Relaxed surfaces of MnVLiO4 (Cmcm)

Miller indices refer to the conventional cell with roughly a = 5.8 Å, b = 8.7 Å, c = 6.3 Å. A slab's termination, or an adsorbate's site, needn't be the most stable one. Unless it was free, the lattice is the bulk crystal's, which may come from another functional.

A (010) slab with OH added as an adsorbate (1 H, 4 Li, 4 Mn, 17 O and 4 V atoms, net moment 1 μB), relaxed in r2SCAN+U with the first 10 atoms held:
30
Lattice="5.781 0 0 0 6.3019 0 0 0 23.3396" pbc="T T F"
O 2.896 0.209 6.034
O 2.901 2.943 6.033
Li 3.078 4.727 6.417
V 2.883 1.577 6.946
O 1.455 1.578 8.07
O 4.297 1.575 8.084
O 4.295 4.727 8.287
Mn 5.765 0.061 8.42
Mn 5.764 3.093 8.421
O 1.41 4.728 8.372
V 2.872 4.712 9.34
Li 2.876 1.511 9.588
O 2.867 3.315 10.264
O 0.034 0.178 10.467
O 5.735 2.946 10.474
O 2.902 6.022 10.463
Li 0.032 4.714 11.23
V 5.724 1.555 11.442
O 4.172 1.462 12.27
O 1.353 1.615 12.431
Mn 2.9 3.175 12.398
Mn 2.911 6.237 12.491
O 1.525 4.804 12.648
O 4.465 4.583 12.722
V 0.112 4.644 13.831
O 2.806 0.337 14.284
Li 1.007 1.336 14.56
H 3.691 0.274 14.682
O 0.32 3.243 14.667
O 5.739 5.997 14.76

A (010) slab (4 Li, 4 Mn, 16 O and 4 V atoms), relaxed in r2SCAN+U with the first 10 atoms held:
28
Lattice="5.781 0 0 0 6.3019 0 0 0 23.3396" pbc="T T F"
O 2.896 0.209 6.034
O 2.901 2.943 6.033
Li 3.078 4.727 6.417
V 2.883 1.577 6.946
O 1.455 1.578 8.07
O 4.297 1.575 8.084
O 4.295 4.727 8.287
Mn 5.765 0.061 8.42
Mn 5.764 3.093 8.421
O 1.41 4.728 8.372
V 2.873 4.728 9.326
Li 2.875 1.576 9.551
O 2.891 3.354 10.317
O 2.893 6.101 10.317
O 5.778 0.201 10.522
O 5.777 2.95 10.522
Li 5.776 4.727 11.287
V 5.769 1.576 11.512
Mn 2.882 3.21 12.423
Mn 2.882 6.242 12.423
O 1.418 1.576 12.535
O 4.321 1.575 12.494
O 1.415 4.727 12.754
O 4.352 4.726 12.768
V 5.78 4.726 13.893
Li 0.108 1.575 14.395
O 0.011 3.36 14.805
O 0.013 6.093 14.804

A (010) slab with O added as an adsorbate (4 Li, 4 Mn, 17 O and 4 V atoms), relaxed in r2SCAN+U with the first 10 atoms held:
29
Lattice="5.781 0 0 0 6.3019 0 0 0 23.3396" pbc="T T F"
O 2.896 0.209 6.034
O 2.901 2.943 6.033
Li 3.078 4.727 6.417
V 2.883 1.577 6.946
O 1.455 1.578 8.07
O 4.297 1.575 8.084
O 4.295 4.727 8.287
Mn 5.765 0.061 8.42
Mn 5.764 3.093 8.421
O 1.41 4.728 8.372
V 2.873 4.726 9.328
Li 2.878 1.564 9.555
O 2.893 3.348 10.314
O 2.892 6.09 10.334
O 5.776 0.214 10.518
O 0.008 2.968 10.517
Li 0.005 4.74 11.308
V 5.757 1.592 11.501
O 4.283 1.6 12.444
Mn 2.911 3.227 12.408
O 1.387 1.577 12.548
Mn 2.887 6.256 12.452
O 1.422 4.707 12.733
O 4.409 4.767 12.793
V 0.057 4.758 13.935
Li 0.324 1.538 14.418
O 0.027 3.355 14.742
O 5.215 6.194 14.94
O 0.896 6.061 14.98

A (010) slab with O added as an adsorbate (4 Li, 4 Mn, 17 O and 4 V atoms, net moment 2 μB), relaxed in r2SCAN+U with the first 10 atoms held:
29
Lattice="5.781 0 0 0 6.3019 0 0 0 23.3396" pbc="T T F"
O 2.896 0.209 6.034
O 2.901 2.943 6.033
Li 3.078 4.727 6.417
V 2.883 1.577 6.946
O 1.455 1.578 8.07
O 4.297 1.575 8.084
O 4.295 4.727 8.287
Mn 5.765 0.061 8.42
Mn 5.764 3.093 8.421
O 1.41 4.728 8.372
V 2.872 4.742 9.338
Li 2.878 1.646 9.583
O 2.908 6.145 10.254
O 0.041 0.218 10.481
O 5.737 2.975 10.472
O 2.865 3.433 10.459
Li 5.755 4.743 11.218
V 0.043 1.604 11.456
O 1.575 1.687 12.321
O 4.393 1.547 12.423
Mn 2.851 6.284 12.376
Mn 2.868 3.246 12.504
O 4.263 4.701 12.603
O 1.319 4.834 12.718
V 5.649 4.815 13.812
O 3.019 2.976 14.23
Li 4.873 1.736 14.553
O 5.616 3.465 14.743
O 5.47 6.213 14.656

A (010) slab with O2H added as an adsorbate (1 H, 4 Li, 4 Mn, 18 O and 4 V atoms, net moment 1 μB), relaxed in r2SCAN+U with the first 10 atoms held:
31
Lattice="5.781 0 0 0 6.3019 0 0 0 23.3396" pbc="T T F"
O 2.896 0.209 6.034
O 2.901 2.943 6.033
Li 3.078 4.727 6.417
V 2.883 1.577 6.946
O 1.455 1.578 8.07
O 4.297 1.575 8.084
O 4.295 4.727 8.287
Mn 5.765 0.061 8.42
Mn 5.764 3.093 8.421
O 1.41 4.728 8.372
V 2.872 4.709 9.338
Li 2.863 1.502 9.575
O 2.876 3.3 10.262
O 2.892 6.015 10.446
O 5.76 0.183 10.479
O 5.752 2.955 10.495
Li 0.022 4.729 11.261
V 5.733 1.561 11.459
O 4.248 1.535 12.385
O 1.394 1.554 12.424
Mn 2.896 3.173 12.355
Mn 2.93 6.223 12.549
O 1.455 4.678 12.714
O 4.389 4.679 12.766
V 0.053 4.566 13.865
O 2.623 0.465 14.421
Li 0.778 1.36 14.468
O 0.052 3.118 14.685
O 0.133 5.89 14.821
H 3.936 1.54 15.219
O 3.598 0.633 15.364

A (010) slab with O2H added as an adsorbate (1 H, 4 Li, 4 Mn, 18 O and 4 V atoms, net moment 1 μB), relaxed in r2SCAN+U with the first 10 atoms held:
31
Lattice="5.781 0 0 0 6.3019 0 0 0 23.3396" pbc="T T F"
O 2.896 0.209 6.034
O 2.901 2.943 6.033
Li 3.078 4.727 6.417
V 2.883 1.577 6.946
O 1.455 1.578 8.07
O 4.297 1.575 8.084
O 4.295 4.727 8.287
Mn 5.765 0.061 8.42
Mn 5.764 3.093 8.421
O 1.41 4.728 8.372
V 2.874 4.713 9.343
Li 2.872 1.535 9.591
O 2.911 3.336 10.297
O 2.884 6.038 10.449
O 5.697 0.189 10.466
O 0.02 2.974 10.477
Li 5.73 4.735 11.251
V 0.034 1.573 11.429
O 1.592 1.47 12.227
O 4.431 1.644 12.45
Mn 2.864 3.186 12.478
Mn 2.87 6.275 12.469
O 1.328 4.669 12.722
O 4.249 4.82 12.746
V 5.719 4.695 13.865
O 2.998 0.421 14.322
Li 4.85 1.433 14.547
O 2.668 1.78 14.609
O 5.655 3.261 14.696
O 0.021 6.051 14.789
H 1.742 1.726 14.908

A (010) slab with O2H added as an adsorbate (1 H, 4 Li, 4 Mn, 18 O and 4 V atoms, net moment 1 μB), relaxed in r2SCAN+U with the first 10 atoms held:
31
Lattice="5.781 0 0 0 6.3019 0 0 0 23.3396" pbc="T T F"
O 2.896 0.209 6.034
O 2.901 2.943 6.033
Li 3.078 4.727 6.417
V 2.883 1.577 6.946
O 1.455 1.578 8.07
O 4.297 1.575 8.084
O 4.295 4.727 8.287
Mn 5.765 0.061 8.42
Mn 5.764 3.093 8.421
O 1.41 4.728 8.372
V 2.875 4.71 9.342
Li 2.868 1.518 9.594
O 2.902 3.322 10.281
O 5.728 0.187 10.46
O 5.779 2.968 10.483
O 2.907 6.025 10.455
Li 5.741 4.74 11.258
V 0.044 1.565 11.431
O 1.608 1.491 12.214
Mn 2.895 3.193 12.447
O 4.434 1.582 12.451
Mn 2.88 6.279 12.475
O 1.363 4.697 12.718
O 4.285 4.779 12.75
V 5.747 4.65 13.863
O 2.933 0.428 14.324
Li 4.847 1.395 14.587
O 2.719 1.82 14.581
O 5.77 3.185 14.658
H 1.772 1.893 14.811
O 5.764 5.978 14.822

A (010) slab with O2H added as an adsorbate (1 H, 4 Li, 4 Mn, 18 O and 4 V atoms, net moment 1 μB), relaxed in r2SCAN+U with the first 10 atoms held:
31
Lattice="5.781 0 0 0 6.3019 0 0 0 23.3396" pbc="T T F"
O 2.896 0.209 6.034
O 2.901 2.943 6.033
Li 3.078 4.727 6.417
V 2.883 1.577 6.946
O 1.455 1.578 8.07
O 4.297 1.575 8.084
O 4.295 4.727 8.287
Mn 5.765 0.061 8.42
Mn 5.764 3.093 8.421
O 1.41 4.728 8.372
V 2.874 4.714 9.336
Li 2.871 1.523 9.579
O 2.91 3.321 10.278
O 2.885 6.036 10.426
O 5.736 0.191 10.482
O 0.01 2.954 10.488
Li 5.766 4.726 11.246
V 0.035 1.568 11.46
O 1.566 1.503 12.296
Mn 2.891 3.183 12.396
O 4.397 1.61 12.476
Mn 2.889 6.24 12.492
O 1.364 4.625 12.725
O 4.329 4.769 12.705
V 5.74 4.656 13.85
O 3.084 0.192 14.399
Li 4.863 1.396 14.511
O 5.589 3.251 14.685
O 0.068 6.038 14.788
O 2.26 1.148 14.97
H 1.402 0.635 15.072

A (010) slab with O2H added as an adsorbate (1 H, 4 Li, 4 Mn, 18 O and 4 V atoms, net moment 1 μB), relaxed in r2SCAN+U with the first 10 atoms held:
31
Lattice="5.781 0 0 0 6.3019 0 0 0 23.3396" pbc="T T F"
O 2.896 0.209 6.034
O 2.901 2.943 6.033
Li 3.078 4.727 6.417
V 2.883 1.577 6.946
O 1.455 1.578 8.07
O 4.297 1.575 8.084
O 4.295 4.727 8.287
Mn 5.765 0.061 8.42
Mn 5.764 3.093 8.421
O 1.41 4.728 8.372
V 2.874 4.713 9.344
Li 2.873 1.532 9.593
O 2.916 3.336 10.295
O 5.706 0.187 10.461
O 0.018 2.974 10.473
O 2.888 6.035 10.452
Li 5.729 4.737 11.251
V 0.039 1.572 11.421
O 1.599 1.473 12.217
O 4.44 1.638 12.447
Mn 2.868 3.191 12.478
Mn 2.874 6.277 12.47
O 1.33 4.679 12.72
O 4.251 4.816 12.752
V 5.721 4.683 13.866
O 2.984 0.448 14.316
Li 4.854 1.428 14.556
O 2.679 1.822 14.581
O 5.691 3.237 14.683
O 5.779 6.027 14.805
H 1.747 1.807 14.867
